Relaxed structures: P63/mmc Mg(0001) on Fm-3m ZrO2(111)

4 cells of Mg(0001) on 3 of ZrO2(111), with [2-1-10] along [1-21]; the film is strained by −1.0% and −1.0% in the plane and +0.6% along its normal. The learned potential PET-MAD placed the film on the substrate, for up to three pairs of terminations. DFT then relaxed up to 6 Å on each side of the interface, with the rest of the substrate held and the rest of the film rigid, and the same atoms of each slab alone.

The interface (Mg20O42Zr21), relaxed in r2SCAN+rVV10:
83
Lattice="0 6.2226 0 -5.3889 -3.1113 0 0 0 46.08" pbc="T T F"
O -5.386 -1.037 7.1
O -3.59 2.074 7.1
O -1.793 5.186 7.1
Zr -3.594 -0.008 7.894
Zr -1.798 3.103 7.894
Zr -0.002 6.214 7.894
O -5.387 1.035 8.634
O -1.794 1.035 8.634
O -3.591 4.146 8.634
O -3.592 -0.002 10.042
O -5.388 3.109 10.042
O -1.796 3.109 10.042
Zr -3.597 -2.076 10.788
Zr -1.801 1.035 10.788
Zr -0.004 4.146 10.788
O -5.388 -1.039 11.516
O -3.592 2.073 11.516
O -1.796 5.184 11.516
O -3.593 -2.074 12.986
O -1.796 1.037 12.986
O 0 4.148 12.986
Zr -1.796 -1.037 13.72
Zr -3.593 2.074 13.72
Zr 0 2.074 13.72
O -3.593 0 14.453
O 0 0 14.453
O -1.796 3.111 14.453
O -1.796 -1.037 15.92
O -3.593 2.074 15.92
O 0 2.074 15.92
Zr -3.593 0 16.653
Zr 0 0 16.653
Zr -1.796 3.111 16.653
O -3.593 -2.074 17.386
O -1.796 1.037 17.386
O 0 4.148 17.386
O -3.593 0 18.853
O 0 0 18.853
O -1.796 3.111 18.853
Zr -3.593 -2.074 19.587
Zr -1.796 1.037 19.587
Zr 0 4.148 19.587
O -1.796 -1.037 20.32
O -3.593 2.074 20.32
O 0 2.074 20.32
O -3.642 -2.049 21.785
O -1.794 0.982 21.786
O -5.341 1.068 21.786
Zr -3.545 2.093 22.511
Zr -0.04 2.106 22.512
Zr -1.803 5.135 22.512
O -1.795 3.111 23.038
O -3.593 -0.002 23.319
O -0.001 0.003 23.328
O -3.432 2.146 24.731
O -0.144 2.179 24.738
O -1.811 5.01 24.735
Zr -3.595 0.001 25.414
Zr -0.002 0.001 25.394
Zr -1.8 3.111 25.656
O -3.803 -1.982 26.29
O -1.778 0.806 26.29
O -5.192 1.179 26.294
Mg -4.28 -1.646 28.317
Mg -1.819 0.229 28.317
Mg -4.673 1.422 28.319
Mg -1.794 3.117 28.909
Mg -0.01 6.209 30.947
Mg -5.375 -0.025 31.249
Mg -2.727 1.529 31.23
Mg -2.708 -1.543 31.253
Mg -4.49 -1.549 33.834
Mg -1.796 0.007 33.834
Mg -4.49 1.562 33.834
Mg -1.796 3.118 33.834
Mg -5.387 -3.106 36.442
Mg -2.692 -1.55 36.442
Mg -5.387 0.005 36.442
Mg -2.692 1.561 36.442
Mg -4.49 -1.55 39.071
Mg -1.795 0.005 39.071
Mg -4.49 1.561 39.071
Mg -1.795 3.116 39.071

The strained slab of P63/mmc Mg(0001) alone (Mg20), relaxed in r2SCAN+rVV10:
20
Lattice="0 6.2226 0 -5.3889 -3.1113 0 0 0 24" pbc="T T F"
Mg -4.485 -1.553 6.772
Mg -1.791 0.003 6.771
Mg -4.486 1.558 6.764
Mg -1.792 3.114 6.768
Mg -5.384 -3.103 9.398
Mg -2.689 -1.548 9.4
Mg -5.386 0.009 9.397
Mg -2.69 1.563 9.395
Mg -4.487 -1.553 11.999
Mg -1.792 0.002 11.999
Mg -4.487 1.558 11.999
Mg -1.792 3.114 11.999
Mg -5.383 0.001 14.606
Mg -2.689 1.557 14.606
Mg -5.383 3.112 14.606
Mg -2.689 4.668 14.606
Mg -4.486 -1.555 17.236
Mg -1.791 0.001 17.236
Mg -4.486 1.557 17.236
Mg -1.791 3.112 17.236
